Relaxed structures from a DFT study of these cases:
- an O vacancy with added N near the interface of amorphous Al2O3 on amorphous InGa3Zn2O8
- an O vacancy near the interface of amorphous Al2O3 on amorphous InGa3Zn2O8

They can include metastable forms and reference structures, such as a clean host or a free molecule. Learned potentials proposed many of the starting structures, and made any amorphous part.

A periodic cell (Al52Ga30In10NO157Zn20, charge +3, net moment 2 μB), relaxed in r2SCAN:
270
Lattice="11 0 0 0 11 0 0 0 25.3497" pbc="T T T"
Ga 8.414 3.805 0.151
O 7.823 9.362 0.291
O 0.36 9.89 0.305
In 2.566 3.853 0.355
Zn 7.266 0.279 0.553
Zn 3.674 0.64 0.706
O 5.609 7.144 0.737
Ga 9.611 9.117 0.892
Ga 5.677 5.224 0.959
O 8.973 5.39 1.071
Ga 3.513 7.299 1.069
O 5.852 3.201 1.206
In 10.986 6.18 1.167
O 1.575 7.678 1.248
O 3.75 5.341 1.345
O 9.103 2.722 1.506
Zn 0.038 2.885 1.619
O 0.482 1.006 1.747
O 3.073 2.308 1.702
O 3.39 10.079 1.811
Zn 1.537 9.644 1.899
O 6.311 0.424 2.249
O 9.071 10.488 2.166
O 0.777 4.516 2.331
O 9.892 7.774 2.278
Zn 8.332 6.382 2.614
Ga 6.07 2.173 2.673
O 6.011 5.443 2.873
O 3.998 7.732 2.881
Ga 10.383 0.371 3.077
Zn 8.835 3.565 3.132
Zn 4.262 4.618 3.236
O 7.307 7.91 3.152
In 7.351 9.956 3.355
Ga 2.831 1.998 3.472
Ga 5.685 7.201 3.496
Ga 3.954 9.875 3.537
O 0.463 9.829 3.601
O 4.64 2.693 3.878
Ga 10.671 8.128 3.909
O 7.303 2.586 4.005
O 0.924 6.783 4.03
Ga 1.151 4.888 4.079
O 8.992 5.182 4.075
O 2.971 0.373 4.212
O 9.976 1.78 4.238
Zn 2.751 7.234 4.378
O 5.543 9.729 4.419
O 1.708 2.971 4.549
O 3.102 5.256 4.694
O 8.524 10.639 4.976
Zn 1.693 10.302 5.132
Ga 8.266 1.468 5.186
O 3.117 8.934 5.151
O 5.381 7.207 5.361
Ga 5.498 2.611 5.563
O 9.955 8.051 5.583
Zn 10.803 2.774 5.723
O 0.43 4.695 5.82
In 8.04 4.795 5.831
O 6.048 4.335 5.915
Zn 4.665 5.677 6.131
Ga 4.881 8.9 6.077
O 6.623 1.273 6.187
O 8.849 2.814 6.469
In 2.342 3.896 6.484
Zn 10.672 6.387 6.457
In 8.831 9.418 6.643
O 0.526 10.426 6.615
O 4.026 2.629 6.752
O 4.572 10.554 7.031
O 6.817 9.098 7.204
O 8.977 5.867 7.284
O 0.945 2.511 7.421
O 1.136 7.191 7.439
Ga 6.352 10.925 7.529
O 3.43 5.353 7.631
Zn 1.499 0.657 7.683
Ga 0.679 8.905 7.678
O 4.259 8.111 7.933
O 8.477 0.142 8.049
Ga 4.365 1.984 8.425
In 8.089 2.216 8.391
N 6.341 4.962 8.441
O 9.964 9.021 8.482
Zn 2.607 7.162 8.731
Ga 3.819 9.923 8.655
O 6.097 1.437 8.75
O 1.988 9.496 8.827
O 3.076 0.785 8.865
O 7.211 4.292 9.026
Zn 9.185 5.249 9.045
Ga 4.478 4.998 9.082
In 6.037 8.001 9.092
Ga 0.339 2.76 9.192
O 9.613 3.335 9.398
O 0.137 0.874 9.56
O 5.499 9.97 9.623
O 4.269 3.315 9.728
Ga 9.495 10.906 9.697
O 1.554 3.984 9.842
O 7.746 7.297 9.909
Ga 9.442 8.007 9.965
O 4.668 6.49 10.078
Zn 1.789 0.02 10.311
O 10.129 6.356 10.278
O 8.227 1.144 10.468
Zn 6.289 0.487 10.613
O 2 7.016 10.636
Ga 2.886 3.289 10.984
O 9.721 9.547 11.005
In 0.713 5.461 11.248
O 2.964 9.819 11.232
O 2.292 1.652 11.483
In 9.157 2.621 11.728
Zn 7.791 6.322 11.752
Ga 4.364 6.413 11.919
Ga 2.141 8.361 11.932
O 10.95 3.614 12.045
O 5.229 1.131 12.076
O 8.155 4.482 12.096
O 3.464 4.687 12.068
O 6.042 7.004 12.362
Zn 3.666 0.116 12.506
O 10.248 1.035 12.805
Ga 1.032 1.414 12.869
O 8.465 7.886 12.902
Ga 9.821 9.154 12.884
O 3.426 7.548 13.032
O 0.577 8.354 12.994
O 0.675 5.677 13.323
Ga 6.149 1.907 13.443
O 1.975 10.951 13.5
O 8.002 2.125 13.588
O 5.976 3.727 13.645
Ga 6.731 8.294 13.563
Zn 4.096 4.131 13.8
Al 7.817 4.132 13.814
O 6.544 10.095 13.765
Al 0.165 4.079 13.869
O 1.381 2.765 13.99
Al 0.708 7.103 14.306
O 9.71 10.045 14.475
Ga 9.416 0.953 14.608
O 9.518 4.02 14.561
O 7.501 5.654 14.759
Al 3.747 7.548 14.898
O 4.206 5.74 14.991
O 5.506 1.397 15.135
O 5.781 7.645 15.091
O 3.436 9.345 15.126
Al 2.055 10.471 15.181
O 2.094 6.859 15.309
O 10.332 7.308 15.34
Al 6.469 10.875 15.326
O 3.305 3.456 15.513
Al 5.886 5.818 15.618
Al 8.772 6.523 15.742
O 10.564 1.926 15.845
Al 1.51 2.528 15.799
O 0.839 4.312 15.784
Al 2.531 5.166 15.847
O 8.061 0.408 15.913
O 2.337 0.977 16.031
Al 9.982 9.016 15.995
O 0.722 9.659 16.047
O 8.286 8.254 16.08
Al 4.808 2.732 16.194
Al 9.836 3.577 16.367
O 5.853 4.157 16.466
O 5.786 9.827 16.537
Al 6.637 8.242 16.752
Al 4.126 9.389 16.782
O 8.148 2.888 16.948
O 9.043 5.196 16.913
O 4.1 7.66 16.998
O 6.753 6.397 17.166
Al 7.374 4.44 17.363
Al 8.04 1.233 17.491
O 2.649 5.314 17.589
O 4.384 1.976 17.682
O 1.627 2.598 17.749
O 2.957 10.228 17.662
Al 1.21 9.641 17.785
Al 2.762 1.056 17.922
Al 2.942 6.983 18.15
O 10.274 9.141 18.096
O 10.407 3.49 18.178
O 6.617 0.636 18.342
O 1.491 7.977 18.251
Al 1.307 4.349 18.371
O 9.453 0.841 18.483
Al 0.012 1.83 18.543
O 6.948 8.557 18.476
O 0.989 0.241 18.582
O 0.234 5.739 18.607
Al 9.569 5.07 18.949
Al 7.356 6.856 18.936
Al 10.854 7.448 18.97
O 7.609 4.798 19.081
O 9.102 6.878 19.072
Al 5.224 1.576 19.224
Al 9.561 10.273 19.35
Al 6.483 10.085 19.394
O 4.829 9.367 19.649
O 3.484 0.959 19.686
O 3.578 6.808 19.766
O 6.067 2.924 20.133
O 2.038 4.243 20.06
O 6.082 6.464 20.11
O 8.069 10.093 20.235
O 0.584 1.921 20.251
Al 1.101 0.171 20.479
Al 6.261 4.715 20.516
O 5.814 0.472 20.638
Al 5.018 7.849 20.641
O 2.212 9.752 20.598
O 9.894 4.709 20.675
O 0.279 7.511 20.696
Al 3.886 10.486 20.675
Al 3.067 5.509 20.82
O 10.554 10.342 20.778
Al 1.457 3.034 21.234
O 4.496 4.621 21.399
Al 6.685 1.825 21.466
Al 0.16 5.828 21.539
Al 1.841 8.153 21.53
O 6.347 8.611 21.646
O 8.369 2.32 21.944
O 1.918 6.261 21.918
O 3.701 8.19 21.897
Al 7.737 9.566 21.896
O 7.309 4.866 22.023
Al 8.979 4.165 22.111
O 1.127 0.415 22.289
O 2.817 2.446 22.264
O 0.574 4.002 22.367
O 4.034 10.924 22.493
Al 4.258 3.393 22.646
Al 10.756 10.17 22.592
O 9.226 9.048 22.729
O 5.735 2.438 22.845
O 9.927 6.006 22.815
O 7.244 0.079 22.883
Al 2.608 0.82 23.046
O 0.96 8.834 23.057
Al 6.699 5.765 23.425
Al 8.589 1.362 23.453
O 5.123 6.382 23.475
Al 9.365 7.462 23.544
Al 4.306 7.889 23.493
Al 5.504 10.773 23.494
O 10.081 0.466 23.903
O 9.392 3.685 23.889
Al 0.144 3.98 24.027
O 7.694 7.107 24.058
O 5.458 9.133 24.177
O 4.165 3.488 24.421
O 2.248 0.549 24.721
Al 5.816 2.613 24.741
O 3.006 7.953 24.694
O 7.615 1.95 24.836
O 6.744 4.559 24.799
Al 1.192 8.38 24.79
O 5.298 0.821 24.942
O 0.669 2.606 25.045
O 1.038 5.162 24.984
O 10.379 7.721 24.992
Al 6.652 8.165 25.06
Al 0.519 0.74 25.214

A periodic cell (Al52Ga30In10NO157Zn20, charge -1), relaxed in r2SCAN:
270
Lattice="11 0 0 0 11 0 0 0 25.3497" pbc="T T T"
O 7.854 9.377 0.211
Ga 8.354 3.954 0.257
O 0.27 9.903 0.259
In 2.485 3.906 0.434
Zn 7.55 0.328 0.72
Zn 3.588 0.705 0.685
O 5.589 7.195 0.718
Ga 9.566 9.083 0.93
Ga 5.522 5.238 0.96
Ga 3.41 7.34 0.995
O 3.663 5.471 1.146
O 5.765 3.194 1.209
O 8.912 5.508 1.199
O 1.49 7.727 1.187
In 10.956 6.194 1.279
O 8.942 2.872 1.644
O 0.335 0.988 1.718
O 2.97 2.308 1.685
Zn 10.887 2.866 1.712
O 3.284 10.121 1.712
Zn 1.437 9.715 1.874
O 8.96 10.549 2.124
O 6.258 0.358 2.182
O 0.768 4.457 2.332
O 9.846 7.807 2.342
Ga 6.032 2.104 2.628
O 5.995 5.525 2.784
O 3.903 7.839 2.751
Zn 8.294 6.399 2.886
Ga 10.282 0.37 3.12
O 7.232 8.014 3.105
Zn 8.662 3.724 3.333
Ga 5.592 7.302 3.304
Ga 3.825 9.875 3.442
Ga 2.825 2.034 3.471
In 7.261 10.026 3.491
O 0.378 9.845 3.567
O 4.645 2.548 3.877
O 7.272 2.453 3.946
Zn 4.776 4.59 3.902
O 0.942 6.725 3.851
Ga 10.718 8.094 3.959
O 2.838 0.358 4.109
Ga 1.261 4.82 4.083
O 10.033 1.85 4.206
Zn 2.798 7.141 4.323
O 8.674 5.242 4.424
O 5.385 9.798 4.406
O 1.737 2.941 4.599
O 3.091 5.203 4.646
O 8.646 10.688 4.93
O 2.9 8.94 5.01
O 5.037 7.254 5.107
Zn 1.568 10.386 5.118
Ga 8.352 1.538 5.188
Ga 5.506 2.513 5.586
O 5.885 4.319 5.591
O 10.066 8.051 5.638
Zn 10.778 2.879 5.819
O 0.548 4.713 5.836
Ga 4.549 8.872 5.98
O 6.681 1.215 6.137
Zn 4.806 5.887 6.377
O 8.901 2.802 6.455
In 2.459 3.873 6.546
In 7.784 4.941 6.467
Zn 10.767 6.35 6.571
In 9.118 9.594 6.711
O 0.546 10.327 6.686
O 4.066 2.448 6.76
O 4.492 10.483 6.978
O 7.076 9.228 7.211
Ga 6.269 10.852 7.328
O 1.376 7.08 7.44
O 1 2.455 7.454
O 9.248 5.898 7.558
O 6.269 6.235 7.582
O 3.665 5.109 7.736
Ga 0.864 8.76 7.748
Zn 1.539 0.582 7.777
O 4.159 8.109 7.785
O 8.901 0.26 8.111
In 8.036 2.189 8.425
Ga 4.477 1.958 8.487
O 10.134 8.854 8.469
N 7.169 4.054 8.578
O 6.103 1.098 8.728
Zn 2.912 6.725 8.692
Ga 3.841 9.834 8.683
In 6.163 7.901 8.798
O 3.163 0.781 8.935
Ga 5.491 4.867 8.859
O 1.998 9.608 8.879
Ga 0.388 2.735 9.211
Zn 8.777 5.055 9.229
O 9.671 3.192 9.552
O 4.533 3.327 9.699
O 5.407 9.684 9.707
O 0.257 0.894 9.759
O 1.625 3.979 9.814
Ga 9.609 10.93 9.816
O 4.844 6.309 9.942
Ga 9.494 7.904 9.885
O 7.74 7.504 10.068
Zn 1.903 0.073 10.388
O 9.963 6.217 10.439
Zn 6.303 0.207 10.57
O 8.209 0.946 10.617
O 2.039 6.968 10.584
Ga 3.098 3.38 10.819
O 9.868 9.46 10.995
In 0.723 5.422 11.141
O 2.964 9.824 11.339
O 2.468 1.797 11.552
In 9.141 2.569 11.642
Zn 7.915 6.313 11.696
Ga 4.495 6.358 11.751
Ga 2.2 8.289 11.885
O 10.994 3.532 11.99
O 5.327 1.019 12.065
O 8.21 4.437 12.14
O 3.533 4.704 12.051
O 6.131 6.851 12.431
Zn 3.675 0.187 12.515
O 10.308 1.1 12.844
Ga 1.085 1.592 12.809
Ga 9.88 9.102 12.84
O 3.529 7.476 12.943
O 8.551 7.812 13.002
O 0.665 8.345 13.025
O 0.617 5.661 13.277
Ga 6.192 1.864 13.402
O 1.976 0.103 13.514
Ga 6.783 8.219 13.53
O 8.035 2.116 13.639
O 5.989 3.674 13.678
Al 0.069 4.067 13.695
Zn 4.109 4.139 13.763
Al 7.829 4.085 13.828
O 6.604 10.016 13.771
O 1.305 2.875 14.085
Al 0.722 7.064 14.281
O 9.732 10.025 14.433
Ga 9.464 0.945 14.585
O 9.561 4.038 14.603
O 7.519 5.598 14.798
Al 3.773 7.505 14.778
O 4.231 5.71 15.013
O 5.539 1.354 15.117
O 5.79 7.616 15.082
O 3.391 9.302 15.08
Al 2.032 10.487 15.135
O 2.127 6.799 15.254
Al 6.511 10.837 15.299
O 10.37 7.285 15.357
O 3.325 3.435 15.508
Al 5.901 5.792 15.62
Al 8.802 6.497 15.725
Al 1.49 2.523 15.85
O 8.099 0.366 15.915
O 10.572 1.909 15.903
Al 2.591 5.141 15.885
Al 9.981 9.005 15.944
O 2.333 0.967 16.044
O 0.712 9.672 16.04
O 0.895 4.295 16.128
O 8.296 8.219 16.085
Al 4.833 2.697 16.16
Al 9.88 3.578 16.396
O 5.861 4.128 16.48
O 5.777 9.814 16.506
Al 6.619 8.218 16.732
Al 4.111 9.371 16.718
O 8.162 2.876 16.949
O 9.048 5.19 16.934
O 4.138 7.668 17.031
O 6.74 6.38 17.175
Al 7.382 4.424 17.361
Al 8.057 1.215 17.475
O 2.725 5.329 17.629
O 2.966 10.209 17.644
O 4.401 1.954 17.662
O 1.638 2.541 17.81
Al 1.213 9.634 17.771
Al 2.774 1.035 17.921
O 10.274 9.124 18.104
O 10.391 3.469 18.219
Al 1.262 4.361 18.227
Al 2.969 7.001 18.161
O 1.496 7.969 18.226
O 6.627 0.625 18.329
O 9.451 0.822 18.492
O 6.934 8.553 18.457
O 0.983 0.21 18.598
Al 0.018 1.814 18.555
O 0.203 5.751 18.564
Al 7.336 6.849 18.927
Al 10.842 7.448 18.943
Al 9.557 5.069 18.954
O 7.597 4.79 19.083
O 9.081 6.88 19.088
Al 5.231 1.567 19.213
Al 9.547 10.251 19.348
Al 6.47 10.076 19.38
O 3.497 0.943 19.671
O 4.822 9.364 19.666
O 3.545 6.829 19.8
O 1.939 4.27 20.038
O 6.054 2.925 20.13
O 6.046 6.454 20.085
O 8.05 10.079 20.231
O 0.549 1.896 20.272
Al 1.072 0.153 20.487
Al 6.229 4.714 20.52
O 5.815 0.478 20.627
O 2.194 9.748 20.59
O 9.867 4.716 20.679
O 0.282 7.506 20.665
Al 4.995 7.841 20.654
Al 3.87 10.48 20.683
Al 3.01 5.494 20.798
O 10.526 10.324 20.78
Al 1.379 3.065 21.228
O 4.443 4.608 21.374
Al 6.653 1.837 21.49
Al 0.128 5.842 21.531
Al 1.819 8.154 21.533
O 6.342 8.578 21.632
O 1.888 6.253 21.928
O 3.677 8.224 21.898
Al 7.691 9.578 21.898
O 8.332 2.361 21.989
O 7.264 4.894 22.031
O 2.757 2.468 22.241
Al 8.954 4.235 22.155
O 1.1 0.391 22.285
O 0.484 3.994 22.402
O 4.003 10.952 22.485
Al 10.71 10.178 22.599
Al 4.199 3.412 22.665
O 9.178 9.066 22.728
O 5.698 2.482 22.847
O 9.858 6.056 22.76
O 7.183 0.107 22.858
Al 2.566 0.846 23.045
O 0.891 8.819 23.034
Al 6.639 5.774 23.447
O 5.063 6.389 23.424
Al 8.513 1.363 23.474
Al 4.28 7.914 23.495
Al 5.454 10.812 23.538
Al 9.31 7.482 23.557
O 10.023 0.491 23.871
O 9.303 3.814 23.963
O 7.641 7.114 24.048
Al 0.072 3.997 24.081
O 5.444 9.151 24.155
O 4.083 3.499 24.426
O 2.942 8.019 24.636
O 2.151 0.587 24.7
Al 5.752 2.613 24.775
O 6.679 4.588 24.832
Al 1.109 8.384 24.782
O 5.16 0.883 24.903
O 7.577 1.92 24.877
O 0.946 5.197 25.013
O 10.32 7.705 24.999
O 0.543 2.622 25.085
Al 6.641 8.202 25.076
Al 0.436 0.77 25.219

A periodic cell (Al52Ga30In10NO157Zn20, net moment 1 μB), relaxed in r2SCAN:
270
Lattice="11 0 0 0 11 0 0 0 25.3497" pbc="T T T"
Ga 8.359 3.886 0.221
O 7.844 9.368 0.222
O 0.269 9.89 0.264
In 2.501 3.886 0.428
Zn 7.508 0.314 0.72
Zn 3.597 0.682 0.688
O 5.61 7.173 0.747
Ga 9.566 9.083 0.915
Ga 5.53 5.206 0.963
Ga 3.421 7.319 0.99
O 5.772 3.165 1.223
O 8.928 5.448 1.161
O 3.672 5.451 1.15
In 10.961 6.178 1.245
O 1.498 7.712 1.187
O 9.004 2.808 1.586
O 0.365 0.973 1.72
O 2.984 2.29 1.696
Zn 10.941 2.855 1.668
O 3.298 10.102 1.733
Zn 1.451 9.696 1.863
O 8.963 10.537 2.137
O 6.248 0.34 2.214
O 0.777 4.452 2.316
O 9.844 7.789 2.318
Ga 6.019 2.09 2.665
O 5.995 5.482 2.795
Zn 8.28 6.389 2.768
O 3.912 7.802 2.76
Ga 10.289 0.379 3.104
O 7.245 7.984 3.112
Zn 8.713 3.678 3.244
Ga 5.605 7.265 3.294
Ga 2.825 2.005 3.479
Ga 3.858 9.853 3.453
In 7.275 9.998 3.49
O 0.373 9.83 3.557
O 4.64 2.521 3.93
O 7.32 2.462 3.904
Zn 4.759 4.558 3.909
O 0.921 6.704 3.862
Ga 10.705 8.078 3.933
O 2.887 0.336 4.147
Ga 1.242 4.793 4.069
O 10.023 1.815 4.247
O 8.719 5.23 4.301
Zn 2.784 7.102 4.294
O 5.41 9.732 4.426
O 1.721 2.921 4.592
O 3.076 5.181 4.669
O 2.932 8.877 5.005
O 8.619 10.664 4.973
O 5.124 7.18 5.125
Zn 1.57 10.3 5.061
Ga 8.302 1.519 5.173
O 5.855 4.253 5.596
Ga 5.395 2.463 5.706
O 10.129 8.104 5.65
Zn 10.774 2.839 5.825
O 0.517 4.711 5.821
Ga 4.569 8.783 5.978
O 6.607 1.129 6.079
In 7.837 4.896 6.206
O 8.821 2.836 6.441
Zn 4.894 5.875 6.443
In 2.418 3.933 6.547
Zn 10.817 6.402 6.548
In 9.121 9.577 6.74
O 3.862 2.286 6.798
O 0.912 10.501 6.791
O 4.496 10.368 7.011
O 7.125 9.134 7.264
Ga 6.283 10.754 7.287
Zn 2.217 0.851 7.351
O 1.01 2.47 7.435
O 9.259 5.728 7.411
O 1.388 7.17 7.405
O 6.44 5.939 7.658
O 3.648 5.121 7.762
O 4.326 7.967 7.779
Ga 0.984 8.9 7.762
O 8.984 0.278 8.07
N 6.322 3.335 8.147
In 8.05 2.147 8.412
Ga 4.69 1.985 8.531
O 10.229 8.928 8.476
Zn 2.875 6.821 8.665
O 6.178 0.867 8.783
In 6.298 7.714 8.826
Ga 3.976 9.728 8.781
O 3.352 0.707 8.948
Ga 5.297 4.77 8.864
O 2.176 9.363 9.04
Ga 0.357 2.694 9.18
Zn 9.307 5.274 9.217
O 9.598 3.31 9.451
O 4.493 3.254 9.85
O 1.607 3.911 9.819
O 5.532 9.473 9.799
Ga 9.635 10.973 9.81
O 0.224 0.961 9.906
O 8.031 7.116 9.906
Ga 9.675 7.953 9.944
O 5.052 6.208 9.978
Zn 1.937 0.054 10.226
O 10.525 6.378 10.262
O 8.233 1.05 10.546
Zn 6.316 0.103 10.632
O 2.459 6.925 10.711
Ga 3.026 3.266 10.878
O 9.785 9.504 11.013
In 1.003 5.389 11.279
O 3.014 9.877 11.343
O 2.424 1.69 11.56
In 9.17 2.61 11.669
Zn 7.715 6.314 11.715
Ga 4.286 6.433 11.673
O 10.972 3.594 12.04
Ga 2.242 8.389 11.955
O 5.33 1.008 12.051
O 8.159 4.472 12.078
O 3.366 4.696 12.051
O 5.981 6.976 12.346
Zn 3.655 0.219 12.543
O 10.246 1.068 12.836
Ga 1.034 1.471 12.799
O 8.454 7.84 12.937
Ga 9.825 9.092 12.866
O 0.619 8.315 12.961
O 3.466 7.509 13.055
O 0.735 5.638 13.345
Ga 6.166 1.889 13.385
O 1.934 0.006 13.524
Ga 6.683 8.254 13.508
O 8.006 2.15 13.608
O 5.952 3.704 13.626
Zn 4.085 4.188 13.742
Al 0.135 4.059 13.813
Al 7.809 4.107 13.789
O 6.567 10.049 13.765
O 1.324 2.762 14.029
Al 0.744 7.085 14.284
O 9.712 10.019 14.448
Ga 9.43 0.948 14.588
O 9.524 4.05 14.567
O 7.486 5.619 14.758
Al 3.751 7.527 14.866
O 4.193 5.719 15.028
O 5.507 1.379 15.099
O 5.774 7.624 15.091
O 3.404 9.33 15.131
Al 2.03 10.476 15.168
O 2.095 6.85 15.337
O 10.343 7.294 15.296
Al 6.469 10.859 15.298
O 3.291 3.443 15.495
Al 5.876 5.797 15.612
Al 8.786 6.496 15.688
Al 1.491 2.518 15.807
O 8.062 0.391 15.898
O 10.546 1.914 15.883
O 0.828 4.295 15.888
Al 2.53 5.145 15.859
Al 9.974 8.996 15.952
O 2.322 0.966 16.052
O 8.295 8.212 16.09
O 0.703 9.657 16.052
Al 4.799 2.713 16.15
Al 9.855 3.589 16.365
O 5.849 4.13 16.456
O 5.776 9.819 16.518
Al 6.624 8.222 16.728
Al 4.112 9.381 16.77
O 8.152 2.888 16.946
O 9.033 5.202 16.909
O 4.108 7.662 17.028
O 6.721 6.376 17.169
Al 7.366 4.435 17.348
Al 8.037 1.228 17.467
O 2.649 5.304 17.608
O 4.383 1.966 17.657
O 2.949 10.217 17.671
O 1.617 2.58 17.771
Al 1.199 9.635 17.784
Al 2.756 1.049 17.916
Al 2.931 6.979 18.145
O 10.261 9.128 18.11
O 10.393 3.488 18.192
O 1.476 7.969 18.244
O 6.613 0.633 18.327
Al 1.267 4.347 18.336
O 9.435 0.83 18.48
Al 10.997 1.821 18.531
O 6.925 8.549 18.458
O 0.969 0.229 18.584
O 0.2 5.745 18.587
Al 9.542 5.069 18.95
Al 7.326 6.844 18.922
Al 10.826 7.449 18.957
O 7.589 4.788 19.074
O 9.071 6.876 19.085
Al 5.216 1.576 19.206
Al 9.534 10.262 19.344
Al 6.46 10.078 19.373
O 4.807 9.365 19.646
O 3.477 0.962 19.671
O 3.539 6.804 19.774
O 6.044 2.923 20.132
O 1.965 4.253 20.065
O 6.041 6.45 20.086
O 0.547 1.912 20.25
O 8.038 10.086 20.227
Al 1.066 0.165 20.477
Al 6.226 4.71 20.522
O 5.79 0.473 20.619
Al 4.985 7.84 20.631
O 2.188 9.757 20.591
O 9.861 4.706 20.674
O 0.262 7.509 20.678
Al 3.868 10.493 20.671
Al 3.02 5.501 20.82
O 10.52 10.335 20.773
Al 1.39 3.041 21.244
O 4.448 4.608 21.395
Al 6.644 1.824 21.483
Al 0.12 5.835 21.533
Al 1.809 8.157 21.528
O 6.324 8.583 21.621
O 1.877 6.255 21.926
O 3.671 8.195 21.884
Al 7.685 9.569 21.89
O 8.326 2.342 21.975
O 7.261 4.881 22.033
Al 8.948 4.211 22.142
O 1.089 0.409 22.278
O 2.765 2.452 22.255
O 0.495 3.991 22.392
O 4.001 10.931 22.485
Al 10.705 10.177 22.588
Al 4.207 3.398 22.67
O 9.175 9.054 22.718
O 9.855 6.034 22.768
O 7.181 0.094 22.855
O 5.697 2.459 22.851
Al 2.566 0.824 23.045
O 0.896 8.83 23.033
Al 8.514 1.352 23.465
Al 6.641 5.757 23.453
O 5.066 6.378 23.456
Al 9.308 7.47 23.548
Al 4.279 7.902 23.483
Al 5.455 10.793 23.533
O 10.021 0.475 23.872
O 9.317 3.766 23.938
Al 0.083 3.975 24.066
O 7.642 7.102 24.05
O 5.442 9.133 24.157
O 4.093 3.477 24.434
O 2.946 8.006 24.634
O 2.161 0.546 24.701
Al 5.753 2.591 24.78
O 6.681 4.56 24.832
Al 1.115 8.377 24.774
O 5.177 0.854 24.914
O 7.576 1.911 24.873
O 0.958 5.171 25.002
O 10.324 7.696 24.988
O 0.574 2.598 25.062
Al 6.636 8.184 25.076
Al 0.444 0.747 25.208
